Relaxed structures from a DFT study of these cases:
- MoCl5 adsorbed on a full inhibitor layer of ethanol (bound by EtOH + OH* → C2H5O* + H2O; 5.4 per nm²) on amorphous Al2O3 with 7.2 OH per nm²
- the reaction [C2H5O]* + MoCl5 → Cl* + [C2H5O]MoCl4 at a full inhibitor layer of ethanol (bound by EtOH + OH* → C2H5O* + H2O; 5.4 per nm²) on amorphous Al2O3 with 7.2 OH per nm²
- the reaction MoCl5 → MoCl4* + Cl* at a full inhibitor layer of ethanol (bound by EtOH + OH* → C2H5O* + H2O; 5.4 per nm²) on amorphous Al2O3 with 7.2 OH per nm²
- the reaction O-H* + MoCl5 → O-MoCl4* + HCl at a full inhibitor layer of ethanol (bound by EtOH + OH* → C2H5O* + H2O; 5.4 per nm²) on amorphous Al2O3 with 7.2 OH per nm²
- MoCl5 adsorbed on a full inhibitor layer of ethanol (bound by EtOH + OH* → C2H5O* + H2O; 5.4 per nm²), less one molecule per cell, on amorphous Al2O3 with 7.2 OH per nm²
- the reaction O-H* + MoCl5 → O-MoCl4* + HCl at a full inhibitor layer of ethanol (bound by EtOH + OH* → C2H5O* + H2O; 5.4 per nm²), less one molecule per cell, on amorphous Al2O3 with 7.2 OH per nm²
- the reaction MoCl5 → MoCl4* + Cl* at a full inhibitor layer of ethanol (bound by EtOH + OH* → C2H5O* + H2O; 5.4 per nm²), less one molecule per cell, on amorphous Al2O3 with 7.2 OH per nm²
- the reaction [C2H5O]* + MoCl5 → Cl* + [C2H5O]MoCl4 at a full inhibitor layer of ethanol (bound by EtOH + OH* → C2H5O* + H2O; 5.4 per nm²), less one molecule per cell, on amorphous Al2O3 with 7.2 OH per nm²

They can include metastable forms and reference structures, such as a clean host or a free molecule. Learned potentials proposed many of the starting structures, and made any amorphous part.

A slab (Al36C12Cl5H38MoO61, net moment 1 μB), relaxed in r2SCAN+rVV10 with the first 52 atoms held:
153
Lattice="10.3634 0 0 -0.0736 10.699 0 0 0 30" pbc="T T F"
H 0.559 4.656 6
H 9.607 0.713 6.199
H 5.632 10.403 6.731
O 0.467 5.129 6.829
O 9.748 10.666 6.761
H 9.216 6.821 7.071
O 5.081 10.394 7.52
H 5.85 3.325 7.611
H 1.074 0.032 7.696
O 8.667 6.339 7.703
O 9.895 2.857 7.856
O 7.309 9.059 7.923
O 7.394 1.112 8.008
O 5.21 2.731 8.013
O 2.407 3.369 8.13
Al 9.449 4.684 8.081
Al 1.776 5.05 8.104
O 2.843 6.349 8.106
Al 8.641 10.293 8.097
O 1.708 0.529 8.281
Al 1.059 2.227 8.485
Al 5.694 1.061 8.626
O 7.882 4.029 8.639
O 9.609 8.793 8.656
Al 8.473 2.212 8.85
Al 5.698 9.097 8.78
Al 8.071 7.672 8.858
O 3.776 9.044 9.201
Al 3.864 3.176 9.336
O 0.419 4.942 9.326
O 9.387 0.712 9.424
Al 3.141 7.388 9.432
O 4.031 1.361 9.509
O 6.329 7.542 9.528
Al 2.936 10.63 9.5
O 5.972 10.427 9.972
Al 6.879 4.149 10.114
O 0.801 2.328 10.245
O 5.134 4.168 10.174
Al 10.305 8.272 10.16
O 1.593 7.613 10.329
O 9.011 7.104 10.36
O 7.605 2.534 10.503
O 2.728 4.054 10.619
Al 0.226 0.58 10.739
O 4.096 6.629 10.674
Al 0.954 4.024 10.781
O 1.936 10.629 10.955
O 7.274 5.504 11.122
Al 5.875 6.843 11.183
O 9.971 9.604 11.252
Al 4.009 4.947 11.604
Al 5.868 10.112 11.643
Al 8.891 5.925 11.703
O 10.092 4.583 11.961
Al 7.998 1.815 12.1
Al 2.01 7.278 12.077
O 9.711 1.282 12.214
O 6.381 8.463 12.22
O 4.371 10.545 12.529
O 6.854 0.549 12.585
O 2.494 5.641 12.573
O 5.236 5.968 12.605
O 0.326 7.461 12.697
Al 2.532 10.425 12.683
O 4.472 3.591 12.802
Al 10.113 9.159 12.896
O 2.751 8.553 13.049
O 7.576 3.119 13.163
O 2.298 1.455 13.349
O 8.671 5.967 13.508
O 0.891 10.255 13.544
Al 0.33 1.235 13.764
Al 3.517 2.545 13.826
Al 6 3.345 13.799
Al 9.755 4.398 13.854
Al 7.127 8.562 13.912
Al 5.402 0.22 14.03
O 8.873 8.622 13.974
O 0.135 2.895 14.323
Al 2.314 5.378 14.3
Al 5.175 6.188 14.298
O 5.061 1.885 14.492
Al 10.013 7.101 14.468
O 0.631 5.569 14.585
O 3.522 6.621 14.829
O 6.527 7.174 14.783
O 6.667 10.037 14.823
O 6.055 4.752 14.886
Al 2.876 8.329 14.893
O 9.426 0.838 15.049
O 2.905 3.818 14.958
O 3.984 9.773 14.989
Al 7.673 5.669 15.068
O 1.079 8.098 15.278
O 8.671 4.227 15.36
Al 8.025 0.112 15.833
Al 9.252 2.576 15.776
O 8.892 6.803 15.889
H 0.809 8.773 15.924
H 4.211 9.957 15.931
H 1.684 2.476 15.973
C 2.254 3.361 16.217
O 7.586 1.812 16.29
H 1.536 4.134 16.485
H 4.881 5.531 16.804
H 5.664 2.168 16.865
H 6.719 3.562 16.879
H 2.594 6.106 16.964
H 3.813 2.172 17.079
C 6.656 2.505 17.142
O 3.121 8.086 17.147
Cl 1.692 10.657 17.1
C 9.32 6.663 17.247
O 8.195 9.74 17.158
O 10.095 2.568 17.29
C 3.23 3.061 17.311
H 10.061 5.86 17.305
H 5.334 7.126 17.418
H 3.9 3.888 17.533
C 4.689 6.265 17.585
C 3.232 6.72 17.603
H 9.789 7.6 17.552
Cl 4.991 10.463 17.656
H 7.619 5.455 17.8
C 8.122 6.378 18.117
H 7.422 7.211 18.064
H 2.655 2.824 18.209
H 9.048 0.553 18.347
H 0.677 4.114 18.282
H 9.898 9.772 18.311
C 8.862 10.161 18.326
C 10.203 3.403 18.402
H 9.309 4.032 18.521
H 4.98 5.821 18.537
C 6.883 2.325 18.623
H 2.818 6.659 18.608
Mo 3.066 9.471 18.626
H 6.897 1.276 18.908
H 7.807 2.793 18.953
H 6.051 2.796 19.156
H 8.419 6.235 19.158
H 0.921 1.934 19.544
Cl 1.201 8.482 19.529
C 8.179 9.664 19.581
H 7.122 9.945 19.58
C 0.077 2.613 19.676
H 8.23 8.578 19.66
H 9.571 2.01 19.943
Cl 4.529 8.322 19.997
Cl 3.038 0.496 20.162
H 0.298 3.283 20.511
H 8.661 10.089 20.464

A slab (Al36C12Cl5H38MoO61, net moment 1 μB), relaxed in r2SCAN+rVV10 with the first 52 atoms held:
153
Lattice="10.3634 0 0 -0.0736 10.699 0 0 0 30" pbc="T T F"
H 0.559 4.656 6
H 9.607 0.713 6.199
H 5.632 10.403 6.731
O 0.467 5.129 6.829
O 9.748 10.666 6.761
H 9.216 6.821 7.071
O 5.081 10.394 7.52
H 5.85 3.325 7.611
H 1.074 0.032 7.696
O 8.667 6.339 7.703
O 9.895 2.857 7.856
O 7.309 9.059 7.923
O 7.394 1.112 8.008
O 5.21 2.731 8.013
O 2.407 3.369 8.13
Al 9.449 4.684 8.081
Al 1.776 5.05 8.104
O 2.843 6.349 8.106
Al 8.641 10.293 8.097
O 1.708 0.529 8.281
Al 1.059 2.227 8.485
Al 5.694 1.061 8.626
O 7.882 4.029 8.639
O 9.609 8.793 8.656
Al 8.473 2.212 8.85
Al 5.698 9.097 8.78
Al 8.071 7.672 8.858
O 3.776 9.044 9.201
Al 3.864 3.176 9.336
O 0.419 4.942 9.326
O 9.387 0.712 9.424
Al 3.141 7.388 9.432
O 4.031 1.361 9.509
O 6.329 7.542 9.528
Al 2.936 10.63 9.5
O 5.972 10.427 9.972
Al 6.879 4.149 10.114
O 0.801 2.328 10.245
O 5.134 4.168 10.174
Al 10.305 8.272 10.16
O 1.593 7.613 10.329
O 9.011 7.104 10.36
O 7.605 2.534 10.503
O 2.728 4.054 10.619
Al 0.226 0.58 10.739
O 4.096 6.629 10.674
Al 0.954 4.024 10.781
O 1.936 10.629 10.955
O 7.274 5.504 11.122
Al 5.875 6.843 11.183
O 9.971 9.604 11.252
Al 4.009 4.947 11.604
Al 5.877 10.117 11.641
Al 8.895 5.926 11.702
O 10.084 4.571 11.963
Al 8.002 1.818 12.097
Al 2.002 7.275 12.081
O 9.717 1.298 12.201
O 6.368 8.455 12.205
O 4.38 10.56 12.496
O 6.865 0.549 12.595
O 2.488 5.641 12.585
O 5.228 5.971 12.619
O 0.299 7.439 12.674
Al 2.549 10.418 12.68
O 4.496 3.583 12.764
Al 10.114 9.15 12.903
O 2.75 8.545 13.057
O 7.586 3.119 13.174
O 2.287 1.473 13.302
O 8.643 5.942 13.511
O 0.902 10.256 13.528
Al 0.363 1.244 13.723
Al 3.517 2.553 13.768
Al 6 3.347 13.799
Al 9.733 4.37 13.853
Al 7.09 8.524 13.892
Al 5.39 0.241 14.028
O 8.837 8.614 13.95
O 0.139 2.882 14.341
Al 2.279 5.404 14.316
Al 5.127 6.169 14.321
Al 9.962 7.068 14.446
O 5.053 1.914 14.483
O 0.59 5.541 14.589
O 6.494 7.149 14.786
O 6.634 9.992 14.817
O 2.881 3.815 14.896
O 6.016 4.73 14.922
O 3.49 6.61 14.884
Al 2.846 8.383 14.921
O 3.913 10.001 14.899
O 9.438 0.806 14.976
Al 7.633 5.631 15.067
O 0.978 8.083 15.185
O 8.638 4.184 15.371
Al 8.082 0.005 15.738
Al 9.224 2.516 15.72
O 8.842 6.774 15.879
H 3.952 10.062 15.871
H 0.74 8.597 15.966
O 7.558 1.68 16.236
H 2.488 2.249 16.201
C 2.485 3.345 16.233
H 1.454 3.644 16.398
O 3.028 8.662 16.678
H 4.942 1.224 16.917
H 4.46 3.583 17.054
O 8.354 9.689 17.083
O 10.062 2.481 17.261
H 6.546 3.075 17.34
C 3.433 3.875 17.272
H 3.388 4.963 17.323
C 9.188 6.647 17.255
H 2.268 6.848 17.323
C 6.87 2.033 17.439
H 9.881 5.811 17.371
H 9.688 7.564 17.572
C 5.691 1.125 17.705
H 7.394 5.542 17.737
H 4.752 6.901 17.722
C 2.774 7.751 17.707
H 6.009 0.08 17.775
H 7.271 7.311 17.94
H 9.671 0.393 17.99
H 10.178 9.435 18.023
C 7.926 6.448 18.062
C 9.263 10.053 18.102
H 0.388 4.167 18.226
H 7.578 1.983 18.274
C 9.955 3.404 18.306
H 3.156 3.477 18.252
H 9.004 3.954 18.257
C 4.054 7.368 18.423
H 2.073 8.197 18.434
Cl 2.319 0.213 18.737
H 5.225 1.402 18.653
H 4.539 8.259 18.829
H 8.151 6.315 19.122
H 3.861 6.676 19.246
C 8.655 9.845 19.475
H 8.342 8.809 19.611
H 7.776 10.482 19.604
C 10.079 2.747 19.669
H 9.312 1.983 19.813
H 0.692 2.276 19.773
H 9.376 10.091 20.26
H 9.98 3.492 20.463
Cl 3.661 2.339 20.843
Mo 2.83 0.169 20.884
Cl 1.969 8.708 21.104
Cl 4.812 10.146 21.416
Cl 1.412 0.804 22.5

A slab (Al36C12Cl5H38MoO61, net moment 1 μB), relaxed in r2SCAN+rVV10 with the first 52 atoms held:
153
Lattice="10.3634 0 0 -0.0736 10.699 0 0 0 30" pbc="T T F"
H 0.559 4.656 6
H 9.607 0.713 6.199
H 5.632 10.403 6.731
O 0.467 5.129 6.829
O 9.748 10.666 6.761
H 9.216 6.821 7.071
O 5.081 10.394 7.52
H 5.85 3.325 7.611
H 1.074 0.032 7.696
O 8.667 6.339 7.703
O 9.895 2.857 7.856
O 7.309 9.059 7.923
O 7.394 1.112 8.008
O 5.21 2.731 8.013
O 2.407 3.369 8.13
Al 9.449 4.684 8.081
Al 1.776 5.05 8.104
O 2.843 6.349 8.106
Al 8.641 10.293 8.097
O 1.708 0.529 8.281
Al 1.059 2.227 8.485
Al 5.694 1.061 8.626
O 7.882 4.029 8.639
O 9.609 8.793 8.656
Al 8.473 2.212 8.85
Al 5.698 9.097 8.78
Al 8.071 7.672 8.858
O 3.776 9.044 9.201
Al 3.864 3.176 9.336
O 0.419 4.942 9.326
O 9.387 0.712 9.424
Al 3.141 7.388 9.432
O 4.031 1.361 9.509
O 6.329 7.542 9.528
Al 2.936 10.63 9.5
O 5.972 10.427 9.972
Al 6.879 4.149 10.114
O 0.801 2.328 10.245
O 5.134 4.168 10.174
Al 10.305 8.272 10.16
O 1.593 7.613 10.329
O 9.011 7.104 10.36
O 7.605 2.534 10.503
O 2.728 4.054 10.619
Al 0.226 0.58 10.739
O 4.096 6.629 10.674
Al 0.954 4.024 10.781
O 1.936 10.629 10.955
O 7.274 5.504 11.122
Al 5.875 6.843 11.183
O 9.971 9.604 11.252
Al 4.009 4.947 11.604
Al 5.869 10.114 11.644
Al 8.891 5.925 11.703
O 10.091 4.581 11.96
Al 7.999 1.815 12.099
Al 2.011 7.275 12.077
O 9.712 1.282 12.212
O 6.381 8.463 12.217
O 4.372 10.545 12.53
O 6.855 0.551 12.586
O 2.493 5.638 12.577
O 5.236 5.967 12.604
O 0.326 7.459 12.696
Al 2.533 10.426 12.682
O 4.473 3.59 12.799
Al 10.113 9.158 12.897
O 2.75 8.555 13.046
O 7.578 3.12 13.163
O 2.298 1.459 13.346
O 8.671 5.964 13.508
O 0.893 10.255 13.542
Al 0.33 1.233 13.761
Al 3.514 2.553 13.825
Al 6.001 3.344 13.797
Al 9.752 4.393 13.852
Al 7.124 8.56 13.908
Al 5.394 0.221 14.036
O 8.87 8.623 13.97
O 0.132 2.891 14.321
Al 2.312 5.382 14.306
Al 5.173 6.186 14.298
O 5.057 1.889 14.494
Al 10.01 7.097 14.466
O 0.628 5.564 14.588
O 3.521 6.629 14.821
O 6.527 7.172 14.779
O 6.656 10.031 14.822
O 6.054 4.75 14.884
Al 2.87 8.335 14.889
O 9.421 0.828 15.04
O 2.91 3.825 14.969
O 3.959 9.794 14.994
Al 7.671 5.665 15.068
O 1.073 8.095 15.272
O 8.669 4.222 15.361
Al 8.022 0.101 15.827
Al 9.248 2.564 15.766
H 1.954 2.252 15.926
O 8.886 6.802 15.884
H 0.805 8.761 15.929
H 4.162 9.996 15.939
C 2.244 3.268 16.183
O 7.58 1.803 16.273
H 1.331 3.835 16.319
H 6.664 3.533 16.846
H 4.779 5.398 16.834
H 5.66 2.096 16.864
H 2.54 6.131 16.92
C 6.641 2.478 17.124
O 3.101 8.094 17.136
Cl 1.606 10.616 17.131
H 4.123 2.93 17.169
H 5.292 7.057 17.197
O 8.177 9.738 17.161
O 10.087 2.548 17.284
H 10.054 5.909 17.332
C 9.292 6.689 17.25
C 3.115 3.258 17.404
C 4.649 6.235 17.517
C 3.2 6.718 17.564
H 9.729 7.642 17.553
Cl 4.884 10.532 17.686
H 7.608 5.447 17.778
H 3.161 4.221 17.905
H 7.369 7.2 18.035
H 2.69 2.536 18.105
C 8.086 6.382 18.101
H 0.661 4.14 18.21
C 8.818 10.149 18.347
H 9.018 0.539 18.373
C 10.194 3.426 18.364
H 9.848 9.745 18.361
H 9.294 4.051 18.464
H 4.998 5.919 18.499
C 6.886 2.327 18.605
H 2.796 6.638 18.572
Mo 3.006 9.442 18.643
H 6.906 1.282 18.907
H 7.813 2.802 18.915
H 6.059 2.806 19.139
H 8.367 6.246 19.147
Cl 1.163 8.395 19.531
H 7.04 9.947 19.548
H 0.95 2.035 19.564
C 8.095 9.658 19.582
C 0.081 2.686 19.663
H 8.134 8.572 19.662
H 9.594 2.06 19.936
Cl 4.513 8.306 19.969
Cl 2.924 0.435 20.209
H 0.266 3.39 20.479
H 8.552 10.081 20.479

A slab (Al36C12H38O61), relaxed in r2SCAN+rVV10 with the first 52 atoms held:
147
Lattice="10.3634 0 0 -0.0736 10.699 0 0 0 27.5" pbc="T T F"
H 0.559 4.656 6
H 9.607 0.713 6.199
H 5.632 10.403 6.731
O 0.467 5.129 6.829
O 9.748 10.666 6.761
H 9.216 6.821 7.071
O 5.081 10.394 7.52
H 5.85 3.325 7.611
H 1.074 0.032 7.696
O 8.667 6.339 7.703
O 9.895 2.857 7.856
O 7.309 9.059 7.923
O 7.394 1.112 8.008
O 5.21 2.731 8.013
O 2.407 3.369 8.13
Al 9.449 4.684 8.081
Al 1.776 5.05 8.104
O 2.843 6.349 8.106
Al 8.641 10.293 8.097
O 1.708 0.529 8.281
Al 1.059 2.227 8.485
Al 5.694 1.061 8.626
O 7.882 4.029 8.639
O 9.609 8.793 8.656
Al 8.473 2.212 8.85
Al 5.698 9.097 8.78
Al 8.071 7.672 8.858
O 3.776 9.044 9.201
Al 3.864 3.176 9.336
O 0.419 4.942 9.326
O 9.387 0.712 9.424
Al 3.141 7.388 9.432
O 4.031 1.361 9.509
O 6.329 7.542 9.528
Al 2.936 10.63 9.5
O 5.972 10.427 9.972
Al 6.879 4.149 10.114
O 0.801 2.328 10.245
O 5.134 4.168 10.174
Al 10.305 8.272 10.16
O 1.593 7.613 10.329
O 9.011 7.104 10.36
O 7.605 2.534 10.503
O 2.728 4.054 10.619
Al 0.226 0.58 10.739
O 4.096 6.629 10.674
Al 0.954 4.024 10.781
O 1.936 10.629 10.955
O 7.274 5.504 11.122
Al 5.875 6.843 11.183
O 9.971 9.604 11.252
Al 4.009 4.947 11.604
Al 5.878 10.114 11.639
Al 8.897 5.926 11.7
O 10.086 4.571 11.963
Al 8.002 1.816 12.097
Al 2.003 7.273 12.082
O 9.716 1.296 12.202
O 6.368 8.456 12.21
O 4.38 10.563 12.483
O 6.866 0.545 12.599
O 2.493 5.642 12.596
O 5.228 5.972 12.621
O 0.299 7.435 12.672
Al 2.551 10.418 12.684
O 4.496 3.58 12.752
Al 10.115 9.147 12.903
O 2.748 8.545 13.056
O 7.584 3.124 13.165
O 2.285 1.475 13.3
O 8.644 5.94 13.506
O 0.901 10.255 13.534
Al 0.359 1.242 13.728
Al 3.518 2.553 13.76
Al 5.998 3.355 13.785
Al 9.735 4.368 13.85
Al 7.091 8.531 13.898
Al 5.392 0.245 14.015
O 8.839 8.607 13.952
O 0.142 2.882 14.341
Al 2.282 5.407 14.328
Al 5.125 6.179 14.321
Al 9.962 7.065 14.445
O 5.058 1.918 14.474
O 0.59 5.537 14.593
O 6.498 7.151 14.788
O 6.626 9.996 14.829
O 2.904 3.82 14.9
O 6.012 4.734 14.916
O 3.49 6.622 14.899
Al 2.839 8.396 14.926
O 3.899 10.027 14.872
O 9.427 0.811 14.978
Al 7.632 5.631 15.055
O 0.979 8.072 15.185
O 8.631 4.182 15.363
Al 9.223 2.521 15.722
Al 8.075 0.011 15.75
H 3.896 10.1 15.846
O 8.847 6.756 15.888
H 0.74 8.608 15.952
O 7.557 1.692 16.231
C 2.587 3.32 16.246
H 2.849 2.255 16.255
H 1.51 3.383 16.384
O 3.004 8.751 16.671
H 5.633 2.046 16.849
H 4.441 4.032 17.088
O 8.401 9.672 17.064
C 6.653 2.187 17.219
O 10.102 2.465 17.227
H 9.883 5.607 17.243
C 9.254 6.5 17.228
H 6.819 3.266 17.301
C 3.369 4.08 17.284
H 3.07 5.129 17.306
H 2.215 7.021 17.485
H 0.043 9.387 17.525
H 4.735 6.91 17.551
H 9.844 7.349 17.579
H 7.428 5.47 17.743
H 9.875 0.299 17.848
C 2.827 7.897 17.764
C 9.518 9.94 17.888
H 7.411 7.226 18.049
C 8.024 6.325 18.089
H 0.471 4.106 18.236
H 3.166 3.655 18.269
C 4.165 7.439 18.32
C 10.159 3.244 18.379
H 6.645 0.438 18.483
C 6.831 1.511 18.56
H 9.175 3.673 18.63
H 4.754 8.304 18.632
H 2.265 8.421 18.551
H 7.847 1.653 18.932
H 8.295 6.119 19.127
H 4.038 6.774 19.178
H 6.131 1.935 19.284
H 1.277 1.991 19.317
C 9.26 9.53 19.325
H 9.035 8.466 19.401
C 0.309 2.437 19.56
H 8.411 10.081 19.734
H 9.988 1.625 19.812
H 10.138 9.741 19.942
H 0.429 3.072 20.441

A slab (Al36C12Cl5H38MoO61, net moment 1 μB), relaxed in r2SCAN+rVV10 with the first 52 atoms held:
153
Lattice="10.3634 0 0 -0.0736 10.699 0 0 0 30" pbc="T T F"
H 0.559 4.656 6
H 9.607 0.713 6.199
H 5.632 10.403 6.731
O 0.467 5.129 6.829
O 9.748 10.666 6.761
H 9.216 6.821 7.071
O 5.081 10.394 7.52
H 5.85 3.325 7.611
H 1.074 0.032 7.696
O 8.667 6.339 7.703
O 9.895 2.857 7.856
O 7.309 9.059 7.923
O 7.394 1.112 8.008
O 5.21 2.731 8.013
O 2.407 3.369 8.13
Al 9.449 4.684 8.081
Al 1.776 5.05 8.104
O 2.843 6.349 8.106
Al 8.641 10.293 8.097
O 1.708 0.529 8.281
Al 1.059 2.227 8.485
Al 5.694 1.061 8.626
O 7.882 4.029 8.639
O 9.609 8.793 8.656
Al 8.473 2.212 8.85
Al 5.698 9.097 8.78
Al 8.071 7.672 8.858
O 3.776 9.044 9.201
Al 3.864 3.176 9.336
O 0.419 4.942 9.326
O 9.387 0.712 9.424
Al 3.141 7.388 9.432
O 4.031 1.361 9.509
O 6.329 7.542 9.528
Al 2.936 10.63 9.5
O 5.972 10.427 9.972
Al 6.879 4.149 10.114
O 0.801 2.328 10.245
O 5.134 4.168 10.174
Al 10.305 8.272 10.16
O 1.593 7.613 10.329
O 9.011 7.104 10.36
O 7.605 2.534 10.503
O 2.728 4.054 10.619
Al 0.226 0.58 10.739
O 4.096 6.629 10.674
Al 0.954 4.024 10.781
O 1.936 10.629 10.955
O 7.274 5.504 11.122
Al 5.875 6.843 11.183
O 9.971 9.604 11.252
Al 4.009 4.947 11.604
Al 5.816 10.092 11.631
Al 8.889 5.911 11.681
O 10.079 4.561 11.941
Al 8.005 1.803 12.08
Al 2.032 7.31 12.117
O 9.716 1.288 12.234
O 6.355 8.468 12.219
O 6.861 0.523 12.545
O 2.514 5.663 12.599
O 5.248 5.941 12.597
O 4.371 10.63 12.555
O 4.49 3.545 12.737
O 0.341 7.465 12.715
Al 2.538 10.438 12.68
Al 10.087 9.146 12.904
O 7.569 3.097 13.14
O 2.774 8.602 13.105
O 2.292 1.452 13.357
O 8.647 5.914 13.476
O 0.867 10.256 13.54
Al 0.367 1.256 13.77
Al 3.545 2.526 13.792
Al 5.994 3.358 13.754
Al 9.758 4.357 13.816
O 8.829 8.542 13.925
Al 5.623 0.27 13.986
Al 7.068 8.604 13.96
O 0.218 2.914 14.335
Al 2.302 5.419 14.34
Al 5.172 6.184 14.284
Al 9.884 7.017 14.413
O 5.11 1.89 14.479
O 0.595 5.538 14.545
O 4.846 9.233 14.669
O 6.554 7.134 14.77
O 6.976 10.213 14.844
O 2.985 3.846 14.91
O 6.025 4.727 14.886
O 3.552 6.618 14.861
Al 3.19 8.45 14.95
Al 7.639 5.602 15.032
O 9.602 0.882 15.193
O 8.643 4.16 15.289
H 1.801 10.405 15.494
H 5.233 9.281 15.559
Cl 0.98 8.091 15.746
O 2.713 10.16 15.709
Al 9.41 2.64 15.827
O 8.817 6.695 15.901
Al 8.219 0.152 16.005
C 2.904 3.406 16.32
H 3.404 2.433 16.364
O 7.866 1.841 16.607
H 1.852 3.284 16.572
H 5.912 2.441 16.815
H 4.631 4.531 16.949
H 4.939 6.697 16.916
O 3.672 8.279 16.925
H 7.127 3.664 17.11
O 0.017 3.043 17.226
C 3.589 4.383 17.236
H 3.073 5.348 17.247
H 9.864 5.523 17.238
C 9.244 6.425 17.238
Cl 5.09 0.116 17.329
C 6.874 2.619 17.295
H 5.706 8.241 17.326
O 8.227 9.729 17.304
C 4.821 7.614 17.493
Cl 1.269 0.658 17.644
H 9.841 7.268 17.584
H 7.381 5.46 17.802
Mo 2.931 9.943 17.809
H 7.455 7.22 18.042
C 8.022 6.295 18.111
H 3.561 3.984 18.251
C 10.048 3.267 18.566
H 9.187 3.946 18.638
C 8.67 10.031 18.612
H 8.894 0.414 18.731
C 6.775 2.375 18.786
H 9.647 9.56 18.785
H 1.17 4.805 18.884
H 6.62 1.326 19.02
C 4.705 7.269 18.962
Cl 1.713 8.374 18.993
H 9.747 2.328 19.052
H 5.906 2.922 19.164
H 8.297 6.123 19.155
H 3.843 6.635 19.162
H 5.608 6.729 19.25
H 7.653 2.726 19.321
H 1.692 3.169 19.341
C 0.848 3.863 19.334
H 6.691 9.952 19.488
H 4.638 8.155 19.596
H 7.631 8.473 19.707
C 7.693 9.56 19.675
Cl 3.468 0.153 19.893
H 0.562 4.056 20.37
H 8.019 9.905 20.659

A slab (Al36C12Cl4H37MoO61, net moment 1 μB), relaxed in r2SCAN+rVV10 with the first 52 atoms held:
151
Lattice="10.3634 0 0 -0.0736 10.699 0 0 0 30" pbc="T T F"
H 0.559 4.656 6
H 9.607 0.713 6.199
H 5.632 10.403 6.731
O 0.467 5.129 6.829
O 9.748 10.666 6.761
H 9.216 6.821 7.071
O 5.081 10.394 7.52
H 5.85 3.325 7.611
H 1.074 0.032 7.696
O 8.667 6.339 7.703
O 9.895 2.857 7.856
O 7.309 9.059 7.923
O 7.394 1.112 8.008
O 5.21 2.731 8.013
O 2.407 3.369 8.13
Al 9.449 4.684 8.081
Al 1.776 5.05 8.104
O 2.843 6.349 8.106
Al 8.641 10.293 8.097
O 1.708 0.529 8.281
Al 1.059 2.227 8.485
Al 5.694 1.061 8.626
O 7.882 4.029 8.639
O 9.609 8.793 8.656
Al 8.473 2.212 8.85
Al 5.698 9.097 8.78
Al 8.071 7.672 8.858
O 3.776 9.044 9.201
Al 3.864 3.176 9.336
O 0.419 4.942 9.326
O 9.387 0.712 9.424
Al 3.141 7.388 9.432
O 4.031 1.361 9.509
O 6.329 7.542 9.528
Al 2.936 10.63 9.5
O 5.972 10.427 9.972
Al 6.879 4.149 10.114
O 0.801 2.328 10.245
O 5.134 4.168 10.174
Al 10.305 8.272 10.16
O 1.593 7.613 10.329
O 9.011 7.104 10.36
O 7.605 2.534 10.503
O 2.728 4.054 10.619
Al 0.226 0.58 10.739
O 4.096 6.629 10.674
Al 0.954 4.024 10.781
O 1.936 10.629 10.955
O 7.274 5.504 11.122
Al 5.875 6.843 11.183
O 9.971 9.604 11.252
Al 4.009 4.947 11.604
Al 8.892 5.928 11.693
Al 5.913 10.137 11.69
O 10.091 4.578 11.966
Al 8.055 1.785 12.073
Al 1.978 7.289 12.075
O 9.795 1.342 12.199
O 6.328 8.428 12.217
O 7.159 0.374 12.475
O 2.47 5.652 12.551
O 5.215 5.943 12.608
O 0.28 7.458 12.673
Al 2.522 10.402 12.677
O 4.414 10.518 12.694
O 4.493 3.537 12.774
Al 10.054 9.163 12.895
O 2.744 8.542 13.08
O 7.558 3.042 13.176
O 2.302 1.422 13.332
O 8.646 5.951 13.494
O 0.873 10.234 13.527
Al 0.37 1.242 13.742
Al 3.508 2.527 13.791
Al 5.99 3.271 13.816
Al 9.763 4.381 13.84
Al 7.06 8.579 13.893
O 8.813 8.615 13.976
O 0.197 2.901 14.345
Al 2.267 5.391 14.259
Al 5.132 6.154 14.299
Al 5.111 0.087 14.374
Al 9.93 7.086 14.45
O 5.001 1.849 14.556
O 0.597 5.584 14.588
O 6.477 7.161 14.762
O 2.875 3.836 14.853
O 6.021 4.71 14.89
O 3.475 6.592 14.864
Al 2.787 8.291 14.919
O 6.578 10.044 14.864
O 9.396 0.844 14.966
Al 7.625 5.622 15.018
O 0.944 8.113 15.217
O 8.662 4.194 15.316
O 3.838 9.759 15.319
Al 9.296 2.56 15.728
H 0.64 8.928 15.65
Al 8.025 0.113 15.793
O 8.808 6.753 15.879
C 2.549 3.631 16.27
O 7.654 1.804 16.351
H 2.431 2.563 16.434
H 1.57 4.081 16.436
Cl 1.58 0.241 16.537
H 4.598 3.785 16.849
H 3.721 5.301 16.923
O 2.826 8.176 16.924
C 3.641 4.233 17.103
H 1.897 6.375 17.145
O 8.303 9.707 17.069
O 10.16 2.58 17.238
C 9.1 6.486 17.243
H 6.16 2.83 17.3
H 9.767 5.621 17.304
Mo 3.463 9.967 17.379
C 7.186 2.532 17.495
H 7.257 5.388 17.542
H 7.781 3.446 17.554
H 9.603 7.356 17.664
Cl 4.324 1.361 17.831
C 2.191 7.211 17.783
H 10.167 9.304 17.834
H 7.171 7.118 17.933
C 7.804 6.232 17.982
Cl 5.475 9.114 17.996
H 9.667 0.222 18.15
C 9.261 9.878 18.086
H 3.44 4.064 18.16
H 0.615 4.233 18.168
H 1.28 7.671 18.173
C 0.04 3.313 18.388
H 4.062 6.453 18.583
H 6.804 0.808 18.729
C 7.305 1.773 18.79
H 9.464 3.663 18.852
C 3.078 6.765 18.927
H 8.351 1.61 19.045
H 1.777 2.177 18.984
H 7.985 5.975 19.028
C 0.827 2.508 19.408
H 2.599 5.913 19.414
H 8.476 8.357 19.414
C 8.768 9.407 19.442
Cl 2.376 9.94 19.415
H 6.836 2.348 19.593
H 0.277 1.614 19.711
H 3.204 7.555 19.661
H 7.907 9.984 19.779
H 9.569 9.522 20.178
H 1.03 3.107 20.299
